Relaxed crystal structures

Sr3Fe2TeO9 (P-3m1), relaxed in r2SCAN+U:
{"group": "P-3m1", "cell": {"a": 5.584, "c": 6.874}, "sites": [["Sr", "1a", 0, 0, 0], ["Sr", "2d", "1/3", "2/3", 0.3216], ["Fe", "2d", "1/3", "2/3", 0.8499], ["Te", "1b", 0, 0, 0.5], ["O", "3e", 0.5, 0, 0], ["O", "6i", 0.1622, 0.8378, 0.6605]]}

Sr3Bi2Fe2O9 (I4/mmm), relaxed in r2SCAN+U:
{"group": "I4/mmm", "cell": {"a": 3.751, "c": 33.409}, "sites": [["O", "2a", 0, 0, 0], ["Sr", "2b", 0, 0, 0.5], ["Fe", "4e", 0, 0, 0.0575], ["O", "8g", 0, 0.5, 0.0668], ["O", "4e", 0, 0, 0.1415], ["Bi", "4e", 0, 0, 0.2017], ["Sr", "4e", 0, 0, 0.3829], ["O", "4e", 0, 0, 0.2997]]}
